Relaxed surfaces of PtCu (R-3m)

Miller indices refer to the conventional cell with roughly a = 2.7 Å, c = 12.9 Å. A slab's termination, or an adsorbate's site, needn't be the most stable one. Unless it was free, the lattice is the bulk crystal's, which may come from another functional.

A (01-12) slab (7 Cu and 7 Pt atoms), relaxed in r2SCAN:
14
Lattice="2.7201 0 0 0 4.5301 0 0 0 27.4777" pbc="T T F"
Cu 0 1.407 7.135
Pt 1.36 3.702 7.131
Cu 1.36 0.613 9.323
Pt 0 2.876 9.33
Pt 1.36 2.067 11.531
Cu 0 4.332 11.534
Pt 0 1.263 13.739
Cu 1.36 3.529 13.739
Pt 1.36 0.46 15.947
Cu 0 2.725 15.944
Pt 0 4.181 18.148
Cu 1.36 1.914 18.154
Cu 0 1.12 20.343
Pt 1.36 3.356 20.347

A (0001) slab (4 Cu and 4 Pt atoms), relaxed in r2SCAN with the first 4 atoms held:
8
Lattice="2.7201 0 0 -1.3601 2.3557 0 0 0 29.0922" pbc="T T F"
Pt 0 1.57 11.359
Cu 0 0 13.484
Pt 1.36 0.785 15.608
Cu 0 1.57 17.733
Pt 0 0 7.124
Cu 1.36 0.785 9.227
Pt 0 0 19.864
Cu 1.36 0.785 21.973

A (01-15) slab (18 Cu and 18 Pt atoms), relaxed in r2SCAN:
36
Lattice="2.7201 0 0 0 11.5707 0 0 0 29.7918" pbc="T T F"
Cu 0 4.614 7.293
Pt 1.36 6.73 8.005
Pt 0 1.089 8.103
Cu 1.36 3.118 8.782
Cu 0 8.772 8.81
Pt 1.36 10.893 9.59
Pt 0 5.165 9.784
Cu 0 1.417 10.614
Cu 1.36 7.269 10.581
Pt 0 9.365 11.394
Pt 1.36 3.546 11.455
Cu 0 5.655 12.334
Cu 1.36 11.442 12.268
Pt 0 1.961 13.171
Pt 1.36 7.776 13.159
Cu 1.36 4.055 14.049
Cu 0 9.868 14.008
Pt 1.36 0.38 14.896
Pt 0 6.165 14.896
Cu 1.36 8.276 15.743
Cu 0 2.463 15.784
Pt 1.36 4.555 16.632
Pt 0 10.37 16.621
Cu 1.36 0.889 17.524
Cu 0 6.676 17.458
Pt 1.36 8.784 18.337
Pt 0 2.966 18.398
Cu 1.36 5.062 19.211
Cu 0 10.914 19.178
Pt 0 7.165 20.008
Pt 1.36 1.438 20.201
Cu 0 3.559 20.982
Cu 1.36 9.213 21.009
Pt 0 11.242 21.689
Pt 1.36 5.601 21.787
Cu 0 7.716 22.499

A (02-21) slab (26 Cu and 26 Pt atoms), relaxed in r2SCAN:
52
Lattice="2.7201 0 0 0 17.0692 0 0 0 29.4671" pbc="T T F"
Pt 0 16.865 7.197
Cu 1.36 14.753 7.757
Cu 0 6.255 8
Pt 1.36 4.112 8.309
Pt 0 12.643 8.319
Cu 0 1.943 8.767
Cu 1.36 10.474 8.883
Pt 0 8.342 9.404
Pt 1.36 16.861 9.495
Cu 1.36 6.133 10.1
Cu 0 14.652 10.055
Pt 0 3.913 10.645
Pt 1.36 12.464 10.652
Cu 1.36 1.75 11.224
Cu 0 10.283 11.211
Pt 1.36 8.108 11.782
Pt 0 16.637 11.812
Cu 0 5.911 12.392
Cu 1.36 14.446 12.393
Pt 1.36 3.722 12.988
Pt 0 12.257 12.979
Cu 0 1.535 13.573
Cu 1.36 10.069 13.557
Pt 0 7.883 14.136
Pt 1.36 16.416 14.151
Cu 1.36 5.697 14.734
Cu 0 14.231 14.734
Pt 0 3.51 15.331
Pt 1.36 12.046 15.316
Cu 1.36 1.324 15.91
Cu 0 9.858 15.894
Pt 1.36 7.671 16.48
Pt 0 16.205 16.488
Cu 0 5.482 17.075
Cu 1.36 14.017 17.074
Pt 1.36 3.285 17.685
Pt 0 11.825 17.655
Cu 1.36 9.643 18.243
Cu 0 1.111 18.256
Pt 0 7.481 18.822
Pt 1.36 15.998 18.816
Cu 1.36 5.26 19.368
Cu 0 13.811 19.412
Pt 1.36 11.601 19.972
Pt 0 3.051 20.063
Cu 1.36 0.919 20.584
Cu 0 9.451 20.7
Pt 0 15.819 21.148
Pt 1.36 7.281 21.158
Cu 0 5.138 21.467
Cu 1.36 13.709 21.71
Pt 0 11.597 22.27
